Relaxed structures: Pm-3m SrTiO3(110) on Cmm2 V2MoO8(010)

2 cells of SrTiO3(110) on 3 of V2MoO8(010), with [001] along [001]; the film is strained by +2.5% and −0.7% in the plane and −0.4% along its normal. The learned potential PET-MAD placed the film on the substrate, for up to three pairs of terminations. DFT then relaxed up to 6 Å on each side of the interface, with the rest of the substrate held and the rest of the film rigid, and the same atoms of each slab alone.

The interface (9 Mo, 114 O, 14 Sr, 14 Ti and 18 V atoms), relaxed in r2SCAN+rVV10:
169
Lattice="0 3.9991 0 -10.9626 0 0 0 0 60.48" pbc="T T F"
O -9.259 3.449 6.724
O -5.604 3.449 6.724
O -1.95 3.449 6.724
O -7.374 1.367 6.892
O -3.72 1.367 6.892
O -0.066 1.367 6.892
V -10.895 3.779 7.129
V -7.241 3.779 7.129
V -3.586 3.779 7.129
O -7.309 3.598 8.864
O -3.655 3.598 8.864
O -0.001 3.598 8.864
O -7.394 1.61 10.735
O -3.74 1.61 10.735
O -0.086 1.61 10.735
O -9.191 3.528 10.742
O -5.537 3.528 10.742
O -1.883 3.528 10.742
Mo -7.438 3.913 10.733
Mo -3.784 3.913 10.733
Mo -0.13 3.913 10.733
O -7.308 3.604 12.6
O -3.654 3.604 12.6
O 0 3.604 12.6
O -7.308 1.577 14.324
O -3.654 1.577 14.324
O 0 1.577 14.324
V -7.308 3.973 14.332
V -3.654 3.973 14.332
V 0 3.973 14.332
O -9.136 3.65 14.734
O -5.481 3.65 14.734
O -1.827 3.65 14.734
O -7.308 3.65 16.311
O -3.654 3.65 16.311
O 0 3.65 16.311
O -9.136 1.577 16.721
O -5.481 1.577 16.721
O -1.827 1.577 16.721
V -9.136 3.973 16.713
V -5.481 3.973 16.713
V -1.827 3.973 16.713
O -9.136 3.604 18.446
O -5.481 3.604 18.446
O -1.827 3.604 18.446
O -9.136 1.603 20.322
O -5.481 1.603 20.322
O -1.827 1.603 20.322
O -7.308 3.535 20.322
O -3.654 3.535 20.322
O 0 3.535 20.322
Mo -9.136 3.897 20.322
Mo -5.481 3.897 20.322
Mo -1.827 3.897 20.322
O -9.136 3.604 22.199
O -5.481 3.604 22.199
O -1.827 3.604 22.199
O -9.136 1.577 23.923
O -5.481 1.577 23.923
O -1.827 1.577 23.923
V -9.136 3.973 23.931
V -5.481 3.973 23.931
V -1.827 3.973 23.931
O -7.308 3.65 24.333
O -3.654 3.65 24.333
O 0 3.65 24.333
O -9.136 3.65 25.911
O -5.481 3.65 25.911
O -1.827 3.65 25.911
O -7.308 1.577 26.321
O -3.654 1.577 26.321
O 0 1.577 26.321
V -7.308 3.973 26.313
V -3.654 3.973 26.313
V 0 3.973 26.313
O -7.308 3.604 28.045
O -3.654 3.604 28.045
O 0 3.604 28.045
O -5.399 3.516 29.738
O -9.026 3.503 29.816
O -10.832 1.588 29.929
O -7.159 1.607 29.94
O -3.457 1.581 29.89
Mo -10.747 3.882 29.914
Mo -7.098 3.903 29.909
Mo -3.455 3.877 29.904
O -1.703 3.519 30.131
O -4.02 3.54 31.651
O -7.263 3.61 31.772
O -10.548 3.66 31.846
O -1.763 3.998 33.012
V -3.404 0.042 33.259
O -7.625 1.638 33.373
O -3.891 1.605 33.37
V -10.887 0.044 33.532
V -7.607 0.039 33.464
O -10.739 1.649 33.622
O -9.102 3.709 34.409
O -6.452 3.735 34.765
O -3.617 3.599 34.988
O -0.619 3.669 35.186
Sr -4.94 1.649 35.834
Sr -10.461 1.721 36.258
O -7.779 1.728 36.323
Ti -7.718 3.547 36.341
Ti -2.201 3.786 36.325
O -2.221 1.601 36.393
O -9.221 3.698 37.46
O -3.66 3.65 37.62
O -6.414 3.694 37.6
O -0.967 3.603 37.788
O -10.432 1.626 39.009
Sr -7.685 1.625 39.039
O -5.006 1.696 39.021
Sr -2.266 1.673 39.003
Ti -4.95 3.562 38.971
Ti -10.479 3.746 39.014
O -9.037 3.636 40.308
O -3.585 3.67 40.345
O -6.342 3.677 40.368
O -0.806 3.653 40.431
Sr -10.454 1.658 41.737
O -7.713 1.658 41.737
Sr -4.972 1.658 41.737
O -2.232 1.658 41.737
Ti -7.713 3.658 41.737
Ti -2.232 3.658 41.737
O -9.084 3.658 43.111
O -6.343 3.658 43.111
O -3.602 3.658 43.111
O -0.861 3.658 43.111
O -10.454 1.658 44.485
Sr -7.713 1.658 44.485
O -4.972 1.658 44.485
Sr -2.232 1.658 44.485
Ti -10.454 3.658 44.485
Ti -4.972 3.658 44.485
O -9.084 3.658 45.859
O -6.343 3.658 45.859
O -3.602 3.658 45.859
O -0.861 3.658 45.859
Sr -10.454 1.658 47.233
O -7.713 1.658 47.233
Sr -4.972 1.658 47.233
O -2.232 1.658 47.233
Ti -7.713 3.658 47.233
Ti -2.232 3.658 47.233
O -9.084 3.658 48.608
O -6.343 3.658 48.608
O -3.602 3.658 48.608
O -0.861 3.658 48.608
Sr -7.691 1.657 49.938
Sr -2.21 1.657 49.938
O -10.46 1.661 49.981
O -4.979 1.661 49.981
Ti -10.405 3.652 49.995
Ti -4.923 3.652 49.995
O -6.558 3.658 51.17
O -1.076 3.658 51.17
O -9.322 3.658 51.516
O -3.841 3.658 51.516
Sr -10.431 1.661 52.714
Sr -4.949 1.661 52.714
Ti -7.489 3.666 52.71
Ti -2.007 3.666 52.71
O -7.864 1.656 52.788
O -2.382 1.656 52.788
O -6.103 3.656 53.766
O -0.622 3.656 53.766

The strained slab of Pm-3m SrTiO3(110) alone (42 O, 14 Sr and 14 Ti atoms), relaxed in r2SCAN+rVV10:
70
Lattice="0 3.9991 0 -10.9626 0 0 0 0 32" pbc="T T F"
O -6.175 3.656 6.74
O -0.694 3.657 6.74
O -7.901 1.648 7.745
Sr -10.491 1.663 7.744
Sr -5.009 1.665 7.744
O -2.419 1.654 7.746
Ti -7.552 3.67 7.81
Ti -2.071 3.661 7.81
O -9.394 3.645 8.918
O -3.913 3.649 8.919
O -6.622 3.654 9.357
O -1.141 3.652 9.358
O -10.495 1.631 10.489
O -5.014 1.633 10.489
Sr -7.725 1.677 10.549
Sr -2.244 1.675 10.549
Ti -10.434 3.725 10.476
Ti -4.952 3.726 10.476
O -9.039 3.649 11.78
O -3.558 3.65 11.78
O -6.297 3.643 11.95
O -0.816 3.643 11.95
Sr -10.452 1.656 13.239
O -7.712 1.656 13.239
Sr -4.971 1.656 13.239
O -2.23 1.656 13.239
Ti -7.712 3.656 13.239
Ti -2.23 3.656 13.239
O -9.082 3.656 14.613
O -6.341 3.656 14.613
O -3.601 3.656 14.613
O -0.86 3.656 14.613
O -10.452 1.656 15.987
Sr -7.712 1.656 15.987
O -4.971 1.656 15.987
Sr -2.23 1.656 15.987
Ti -10.452 3.656 15.987
Ti -4.971 3.656 15.987
O -9.082 3.656 17.362
O -6.341 3.656 17.362
O -3.601 3.656 17.362
O -0.86 3.656 17.362
Sr -10.452 1.656 18.736
O -7.712 1.656 18.736
Sr -4.971 1.656 18.736
O -2.23 1.656 18.736
Ti -7.712 3.656 18.736
Ti -2.23 3.656 18.736
O -9.082 3.656 20.11
O -6.341 3.656 20.11
O -3.601 3.656 20.11
O -0.86 3.656 20.11
Sr -7.69 1.655 21.44
Sr -2.208 1.655 21.44
O -10.459 1.659 21.483
O -4.978 1.659 21.483
Ti -10.403 3.65 21.497
Ti -4.922 3.65 21.497
O -6.556 3.656 22.672
O -1.075 3.656 22.672
O -9.321 3.656 23.019
O -3.84 3.656 23.019
Sr -10.429 1.659 24.216
Sr -4.948 1.659 24.216
Ti -7.487 3.664 24.212
Ti -2.006 3.664 24.212
O -7.862 1.654 24.29
O -2.381 1.654 24.29
O -6.101 3.654 25.268
O -0.62 3.654 25.268
